Relaxed structures from a DFT study of the Σ3 (11-1)/(-1-15)[1-10] asymmetric tilt grain boundary in L12 Al3Sc

They can include metastable forms and reference structures, such as a clean host or a free molecule. Learned potentials proposed many of the starting structures, and made any amorphous part.

One form of the boundary (108 Al and 36 Sc atoms), relaxed in r2SCAN:
144
Lattice="5.7793 0 0 -2.8897 15.0152 0.0004 0 5.1611 29.1183" pbc="T T T"
Sc 0 1.665 1.179
Al 2.89 1.677 1.186
Al 1.444 4.173 1.215
Al 4.336 4.173 1.215
Al 0 6.656 1.176
Sc 2.89 6.677 1.187
Al -1.439 9.184 1.156
Al 1.439 9.184 1.156
Sc 0 11.689 1.192
Al 2.89 11.684 1.18
Al -1.449 14.174 1.191
Al 1.449 14.174 1.191
Al 1.44 2.521 3.541
Al 4.34 2.521 3.541
Al 1.441 7.519 3.489
Al 4.339 7.519 3.489
Al 0 10.031 3.519
Sc 2.89 10.012 3.503
Sc 0 15.006 3.535
Al 2.89 5.024 3.577
Al -1.443 12.508 3.61
Al 1.443 12.508 3.61
Al 2.89 14.971 3.557
Sc 0 5.054 3.675
Sc 0 8.279 5.75
Al 2.89 8.22 5.794
Al -1.445 15.802 5.836
Al 1.445 15.802 5.836
Al 0 3.347 5.917
Sc 2.89 3.295 5.86
Al -1.414 10.806 5.901
Al 1.414 10.806 5.901
Al 0 13.251 6.088
Sc 2.89 13.31 6.13
Al 1.435 5.865 6.599
Al 4.344 5.865 6.599
Al 1.473 9.034 7.993
Al 4.306 9.034 7.993
Al 2.89 1.443 8.091
Sc 0 1.559 8.065
Al -1.484 11.797 8.49
Al 1.484 11.797 8.49
Al 0 4.281 8.65
Sc 2.89 4.3 8.728
Al -1.45 14.426 9.221
Al 1.45 14.426 9.221
Sc 0 7 9.346
Al 2.89 7.04 9.439
Al 0 9.83 10.215
Al 1.441 2.356 10.295
Al 4.338 2.356 10.295
Sc 2.89 9.809 10.297
Al 2.89 12.592 10.934
Al 1.439 5.123 11.035
Al 4.34 5.123 11.035
Sc 0 12.594 10.961
Al 0 15.358 11.744
Sc 2.89 15.356 11.742
Al 1.44 7.853 11.803
Al 4.34 7.853 11.803
Al 0 3.151 12.629
Sc 2.89 3.151 12.613
Al -1.439 10.658 12.579
Al 1.439 10.658 12.579
Al -1.445 13.427 13.335
Al 1.445 13.427 13.335
Sc 0 5.931 13.41
Al 2.89 5.93 13.399
Al -1.439 16.189 14.142
Al 1.439 16.189 14.142
Al 0 8.695 14.17
Sc 2.89 8.705 14.175
Sc 0 11.472 14.943
Al 2.89 11.482 14.949
Al 1.451 3.988 14.976
Al 4.329 3.988 14.976
Al 0 14.247 15.719
Sc 2.89 14.246 15.708
Al 1.444 6.75 15.783
Al 4.335 6.75 15.783
Al 1.451 9.519 16.539
Al 4.329 9.519 16.539
Sc 0 17.026 16.505
Al 2.89 17.026 16.49
Al -1.45 12.324 17.316
Al 1.45 12.324 17.316
Sc 0 4.821 17.376
Al 2.89 4.819 17.375
Al -1.45 15.054 18.083
Al 1.45 15.054 18.083
Al 0 7.585 18.185
Sc 2.89 7.583 18.157
Sc 0 10.368 18.821
Al -1.449 17.821 18.823
Al 1.449 17.821 18.823
Al 2.89 10.347 18.903
Al 0 13.137 19.679
Sc 2.89 13.177 19.772
Al 1.44 5.751 19.897
Al 4.34 5.751 19.897
Sc 0 15.877 20.39
Al 2.89 15.896 20.468
Al 1.406 8.38 20.628
Al 4.374 8.38 20.628
Al 0 18.734 21.027
Al -1.417 11.143 21.125
Al 1.417 11.143 21.125
Sc 2.89 18.618 21.053
Al -1.454 14.312 22.519
Al 1.454 14.312 22.519
Sc 0 6.867 22.988
Al 2.89 6.926 23.03
Al 1.476 9.371 23.217
Al 4.303 9.371 23.217
Al 2.89 16.83 23.201
Al 1.444 4.375 23.282
Al 4.335 4.375 23.282
Al 0 11.957 23.324
Sc 0 16.882 23.259
Sc 2.89 11.898 23.368
Sc 2.89 15.123 25.443
Al 1.447 7.669 25.508
Al 4.333 7.669 25.508
Al 0 15.153 25.541
Al 0 5.206 25.561
Sc 2.89 5.171 25.583
Al 2.89 10.146 25.599
Sc 0 10.165 25.615
Al -1.449 12.658 25.629
Al 1.449 12.658 25.629
Al -1.45 17.656 25.578
Al 1.45 17.656 25.578
Al 1.441 6.003 27.927
Al 4.339 6.003 27.927
Al 0 8.493 27.938
Sc 2.89 8.488 27.926
Sc 0 13.5 27.931
Al 2.89 13.521 27.942
Al -1.446 16.004 27.903
Al 1.446 16.004 27.903
Al 0 18.5 27.932
Sc 2.89 18.512 27.939
Al 1.45 10.993 27.962
Al 4.329 10.993 27.962

One form of the boundary (117 Al and 39 Sc atoms), relaxed in r2SCAN:
156
Lattice="5.7793 0 0 -2.8897 15.0152 0.0032 -2.8897 2.9131 31.5584" pbc="T T T"
Sc 0 0 0
Al 2.89 0 0
Al 1.445 2.499 0.03
Al 4.334 2.499 0.03
Al 0 4.984 0.002
Sc 2.89 4.991 0.014
Al -1.445 7.508 0
Al 1.445 7.508 0
Al 1.443 5.836 2.329
Al 4.337 5.836 2.329
Al 0 8.374 2.313
Sc 2.89 8.35 2.327
Sc 0 13.349 2.338
Al 1.433 0.848 2.389
Al 4.346 0.848 2.389
Al 2.89 3.353 2.445
Al -1.449 10.857 2.384
Al 1.449 10.857 2.384
Al 2.89 13.321 2.354
Sc 0 3.36 2.463
Al 2.89 6.601 4.609
Sc 0 6.686 4.571
Al -1.453 9.16 4.688
Al 1.453 9.16 4.688
Al -1.449 14.16 4.658
Al 1.449 14.16 4.658
Al 0 1.688 4.804
Sc 2.89 1.661 4.761
Al 0 11.664 4.761
Sc 2.89 11.67 4.919
Al 1.434 4.235 5.112
Al 4.345 4.235 5.112
Al -1.503 7.245 6.841
Al 1.503 7.245 6.841
Sc -2.89 14.782 6.941
Sc 0 9.832 7.024
Al 0 14.782 6.981
Al 2.89 9.821 7.127
Al 1.411 2.423 7.195
Al 4.368 2.423 7.195
Al -1.459 12.363 7.867
Al 1.459 12.363 7.867
Al 2.89 4.93 8.103
Sc 0 5.026 8.103
Al 0 7.82 9.197
Sc 2.89 7.836 9.178
Al -1.416 15.439 9.193
Al 1.416 15.439 9.193
Al 1.474 3.136 9.848
Al 4.305 3.136 9.848
Al 2.89 10.631 9.826
Sc 0 10.683 9.9
Al -1.447 5.854 10.614
Al 1.447 5.854 10.614
Sc -2.89 13.373 10.554
Al 0 13.438 10.613
Al 0 1.182 11.472
Sc 2.89 1.199 11.514
Al -1.446 8.699 11.46
Al 1.446 8.699 11.46
Sc 0 3.971 12.237
Al 2.89 3.969 12.22
Al -1.448 11.49 12.215
Al 1.448 11.49 12.215
Al 0 6.743 12.999
Sc 2.89 6.731 13
Al -1.444 14.23 13.001
Al 1.444 14.23 13.001
Al 1.442 2.026 13.822
Al 4.338 2.026 13.822
Sc 0 9.532 13.807
Al 2.89 9.526 13.813
Al -1.445 4.807 14.601
Al 1.445 4.807 14.601
Sc -2.89 12.303 14.589
Al 0 12.305 14.594
Al -1.443 7.574 15.381
Al 1.443 7.574 15.381
Al -2.89 15.077 15.372
Sc 0 15.087 15.382
Sc 0 2.848 16.175
Al 2.89 2.858 16.186
Al -1.443 10.361 16.177
Al 1.443 10.361 16.177
Al 0 5.63 16.964
Sc 2.89 5.632 16.969
Al -1.445 13.128 16.957
Al 1.445 13.128 16.957
Al -2.89 8.409 17.745
Al -4.338 15.909 17.736
Al -1.442 15.909 17.736
Sc 0 8.403 17.75
Al -1.444 3.705 18.556
Al 1.444 3.705 18.556
Sc -2.89 11.204 18.558
Al 0 11.192 18.559
Al -1.448 6.445 19.343
Al 1.448 6.445 19.343
Al -2.89 13.966 19.338
Sc 0 13.964 19.321
Sc -2.89 16.736 20.044
Al -1.446 9.236 20.098
Al 1.446 9.236 20.098
Al 0 16.753 20.086
Al 0 4.497 20.945
Al -1.447 12.081 20.944
Al 1.447 12.081 20.944
Sc 2.89 4.562 21.004
Al -2.89 7.304 21.732
Sc 0 7.252 21.658
Al -4.305 14.799 21.709
Al -1.474 14.799 21.709
Al -1.416 2.496 22.365
Al 1.416 2.496 22.365
Sc -2.89 10.099 22.379
Al 0 10.115 22.36
Sc 0 12.909 23.454
Al -2.89 13.005 23.454
Al -1.459 5.572 23.691
Al 1.459 5.572 23.691
Al -2.89 8.114 24.431
Al -4.368 15.512 24.363
Al -1.411 15.512 24.363
Sc 0 8.103 24.534
Al 0 3.153 24.576
Sc 2.89 3.153 24.616
Al -1.503 10.69 24.716
Al 1.503 10.69 24.716
Al -4.345 13.7 26.446
Al -1.434 13.7 26.446
Sc -2.89 6.265 26.638
Al 0 6.271 26.797
Al 0 16.247 26.754
Sc -2.89 16.274 26.796
Al -1.449 3.775 26.9
Al 1.449 3.775 26.9
Al -1.453 8.775 26.87
Al 1.453 8.775 26.87
Al -2.89 11.334 26.949
Sc 0 11.249 26.986
Al -2.89 14.582 29.113
Sc 0 14.575 29.095
Al -2.89 4.614 29.204
Sc 0 4.586 29.22
Al -1.449 7.078 29.173
Al 1.449 7.078 29.173
Sc -2.89 9.585 29.231
Al 0 9.561 29.244
Al -4.337 12.099 29.228
Al -1.443 12.099 29.228
Al -4.346 17.087 29.169
Al -1.433 17.087 29.169
Sc -2.89 12.944 31.544
Al -4.334 15.437 31.527
Al -1.445 15.437 31.527
Al 0 12.951 31.556

One form of the boundary (105 Al and 35 Sc atoms), relaxed in r2SCAN:
140
Lattice="5.7793 0 0 -2.8897 15.0152 -0.0009 0 3.0888 28.3417" pbc="T T T"
Sc 0 0 0
Al 2.89 0 0
Al -1.445 7.508 0
Al 1.445 7.508 0
Sc 0 10 0.03
Al 2.89 9.982 0.027
Al -1.443 12.514 0.041
Al 1.443 12.514 0.041
Sc 0 3.326 2.266
Al 2.89 3.315 2.297
Al 1.443 0.842 2.369
Al 4.336 0.842 2.369
Al 1.447 5.841 2.362
Al 4.332 5.841 2.362
Al 0 8.327 2.429
Sc 2.89 8.328 2.431
Al -1.445 10.838 2.389
Al 1.445 10.838 2.389
Sc 0 13.362 2.392
Al 2.89 13.385 2.388
Al 1.466 4.115 4.534
Al 4.313 4.115 4.534
Al 0 1.703 4.732
Al 0 11.688 4.724
Sc 2.89 11.701 4.686
Sc 2.89 1.667 4.768
Al -1.449 9.193 4.828
Al 1.449 9.193 4.828
Al -1.45 14.254 4.768
Al 1.45 14.254 4.768
Sc 0 6.662 4.861
Al 2.89 6.669 4.913
Al 1.466 5.09 6.861
Al 4.313 5.09 6.861
Al -1.423 12.596 6.933
Al 1.423 12.596 6.933
Sc 0 10.132 7.227
Al 2.89 10.173 7.157
Al 1.518 7.742 7.28
Al 4.262 7.742 7.28
Al 0 15.119 7.31
Sc 2.89 15.227 7.284
Sc 2.89 3.038 8.17
Al 0 3.101 8.238
Al 2.89 5.946 9.053
Sc 0 5.983 9.075
Al -1.428 13.571 9.255
Al 1.428 13.571 9.255
Sc 2.89 8.776 9.705
Al 1.439 1.222 9.794
Al 4.341 1.222 9.794
Al 0 8.755 9.841
Al 1.444 4 10.583
Al 4.336 4 10.583
Sc 0 11.521 10.605
Al 2.89 11.562 10.628
Al 1.457 6.843 11.375
Al 4.322 6.843 11.375
Al 0 14.324 11.497
Sc 2.89 14.361 11.507
Al 0 2.107 12.167
Sc 2.89 2.086 12.185
Al -1.452 9.609 12.163
Al 1.452 9.609 12.163
Sc 0 4.89 12.952
Al 2.89 4.882 12.961
Al -1.449 12.367 13.008
Al 1.449 12.367 13.008
Al 0 7.673 13.762
Sc 2.89 7.669 13.763
Al -1.447 15.173 13.809
Al 1.447 15.173 13.809
Al 1.443 2.93 14.533
Al 4.337 2.93 14.533
Sc 0 10.434 14.579
Al 2.89 10.429 14.58
Al 1.441 5.736 15.334
Al 4.339 5.736 15.334
Al 0 13.22 15.381
Sc 2.89 13.213 15.39
Al 1.438 8.493 16.179
Al 4.341 8.493 16.179
Sc 0 16.016 16.157
Al 2.89 15.995 16.175
Sc 0 3.742 16.835
Al 2.89 3.778 16.845
Al -1.432 11.259 16.967
Al 1.432 11.259 16.967
Al 0 6.54 17.714
Sc 2.89 6.582 17.737
Al -1.446 14.102 17.759
Al 1.446 14.102 17.759
Al 2.89 9.347 18.501
Al -1.451 16.88 18.548
Al 1.451 16.88 18.548
Sc 0 9.327 18.637
Al 1.461 4.532 19.087
Al 4.318 4.532 19.087
Sc 2.89 12.119 19.267
Al 0 12.156 19.288
Al 2.89 15.001 20.104
Sc 0 15.065 20.172
Al 2.89 2.984 21.032
Sc 0 2.876 21.058
Sc 2.89 7.971 21.115
Al -1.372 10.36 21.062
Al 1.372 10.36 21.062
Al 0 7.93 21.185
Al 1.466 5.506 21.409
Al 4.313 5.506 21.409
Al -1.424 13.012 21.481
Al 1.424 13.012 21.481
Al 0 11.434 23.428
Al 1.441 8.909 23.513
Al 4.339 8.909 23.513
Sc 2.89 11.44 23.481
Al 1.44 3.848 23.574
Al 4.34 3.848 23.574
Al 2.89 6.414 23.618
Sc 0 16.436 23.574
Al 2.89 16.4 23.61
Sc 0 6.401 23.656
Al -1.423 13.987 23.808
Al 1.423 13.987 23.808
Sc 2.89 4.74 25.949
Sc 0 9.775 25.911
Al 2.89 9.775 25.913
Al 0 4.717 25.954
Al 1.444 7.264 25.953
Al 4.335 7.264 25.953
Al -1.442 12.261 25.979
Al 1.442 12.261 25.979
Al 0 14.788 26.045
Al -1.446 17.26 25.973
Al 1.446 17.26 25.973
Sc 2.89 14.777 26.076
Al 1.446 5.588 28.301
Al 4.333 5.588 28.301
Al 0 8.121 28.315
Sc 2.89 8.103 28.312

One form of the boundary (108 Al and 36 Sc atoms), relaxed in r2SCAN:
144
Lattice="5.7793 0 0 -2.8897 15.0152 0.0032 0 -3.5253 28.506" pbc="T T T"
Al 0 0 0
Al 2.89 0 0
Al 1.445 2.527 0.012
Al 0.003 5.016 0.028
Al 2.887 5.01 0.027
Al -1.445 7.508 0
Sc 1.445 7.508 0
Sc -1.445 12.511 0.004
Sc 1.445 0.84 2.312
Al 4.335 0.821 2.332
Al -0.003 8.351 2.349
Al 2.893 8.351 2.349
Sc 1.445 10.854 2.34
Al 0.009 3.363 2.382
Al 2.881 3.363 2.382
Al 1.445 5.834 2.418
Sc 4.335 5.832 2.44
Al -1.445 10.865 2.378
Al 0 13.341 2.363
Al 2.89 13.341 2.363
Al -0.037 1.71 4.58
Al 2.927 1.71 4.58
Al 1.445 9.146 4.648
Sc -1.445 9.201 4.663
Sc 1.445 14.107 4.688
Al -1.445 14.162 4.726
Al -0.004 6.72 4.778
Al 2.893 6.72 4.778
Al -0.082 11.709 4.815
Al 2.971 11.709 4.815
Sc 1.445 4.231 4.891
Al 4.335 4.191 5.014
Al 0.007 0.317 6.741
Al 2.882 0.317 6.741
Al -1.445 7.711 7.042
Al -0.031 2.854 7.119
Al 2.92 2.854 7.119
Sc 1.445 7.613 7.059
Sc 1.445 10.789 7.123
Al -1.445 10.605 7.158
Al -0.104 5.406 7.349
Al 2.993 5.406 7.349
Sc -1.445 13.357 7.931
Al 1.445 13.461 8.029
Al 1.445 1.197 8.883
Al -0.038 9.017 8.897
Al 2.928 9.017 8.897
Sc 4.335 1.211 8.967
Al 4.335 3.975 9.395
Sc 1.445 4.061 9.394
Al 0.003 11.579 9.566
Al 2.887 11.579 9.566
Sc -1.445 6.78 10
Al 1.445 6.869 10.22
Al 0.016 -0.71 10.379
Al 2.874 -0.71 10.379
Al 0.011 2.163 11.138
Al 2.879 2.163 11.138
Al -1.445 9.608 11.157
Sc 1.445 9.667 11.205
Al -0.006 4.935 11.805
Al 2.896 4.935 11.805
Sc -1.445 12.395 11.915
Al 1.445 12.414 11.936
Al -0.01 7.647 12.628
Al 2.9 7.647 12.628
Al 1.445 0.191 12.695
Sc 4.335 0.204 12.693
Sc 1.445 3.001 13.471
Al 4.335 3.007 13.464
Al -0.001 10.457 13.492
Al 2.891 10.457 13.492
Al 0 -1.76 14.253
Al 2.89 -1.76 14.253
Sc -1.445 5.748 14.253
Al 1.445 5.748 14.253
Al -0.001 1.039 15.015
Al 2.891 1.039 15.015
Al -1.445 8.489 15.043
Sc 1.445 8.495 15.036
Sc -1.445 11.292 15.813
Al 1.445 11.305 15.812
Al -0.01 3.849 15.879
Al 2.9 3.849 15.879
Al 1.445 -0.918 16.57
Sc 4.335 -0.899 16.592
Al -0.006 6.561 16.702
Al 2.896 6.561 16.702
Sc 1.445 1.828 17.301
Al 4.335 1.888 17.349
Al 0.011 9.333 17.369
Al 2.879 9.333 17.369
Al 0.016 12.206 18.128
Al 2.874 12.206 18.128
Al 1.445 4.626 18.287
Sc 4.335 4.716 18.506
Al 0.003 -0.083 18.941
Al 2.887 -0.083 18.941
Sc 1.445 7.434 19.112
Al -1.445 7.521 19.112
Sc -1.445 10.285 19.54
Al -0.038 2.479 19.61
Al 2.928 2.479 19.61
Al 1.445 10.299 19.624
Al 1.445 -1.965 20.478
Sc 4.335 -1.861 20.575
Al -0.104 6.09 21.158
Al 2.993 6.09 21.158
Al 4.335 0.891 21.348
Sc 1.445 0.707 21.384
Sc 1.445 3.883 21.448
Al -0.031 8.642 21.388
Al 2.92 8.642 21.388
Al 4.335 3.785 21.465
Al 0.007 11.179 21.766
Al 2.882 11.179 21.766
Al -1.445 7.305 23.493
Sc 1.445 7.265 23.616
Al -0.082 -0.213 23.692
Al 2.971 -0.213 23.692
Al -0.004 4.776 23.729
Al 2.893 4.776 23.729
Al 4.335 -2.666 23.781
Sc 1.445 -2.611 23.818
Sc 4.335 2.295 23.843
Al 1.445 2.35 23.858
Al -0.037 9.786 23.927
Al 2.927 9.786 23.927
Al 0 -1.845 26.144
Al 2.89 -1.845 26.144
Al 4.335 0.631 26.129
Sc -1.445 5.664 26.067
Al 1.445 5.662 26.089
Al 0.009 8.133 26.125
Al 2.881 8.133 26.125
Sc 1.445 0.642 26.166
Al -0.003 3.145 26.158
Al 2.893 3.145 26.158
Al -1.445 10.675 26.175
Sc 1.445 10.655 26.195
Sc 4.335 -1.015 28.503
Al 0.003 6.486 28.48
Al 2.887 6.48 28.479
Al 1.445 8.969 28.495
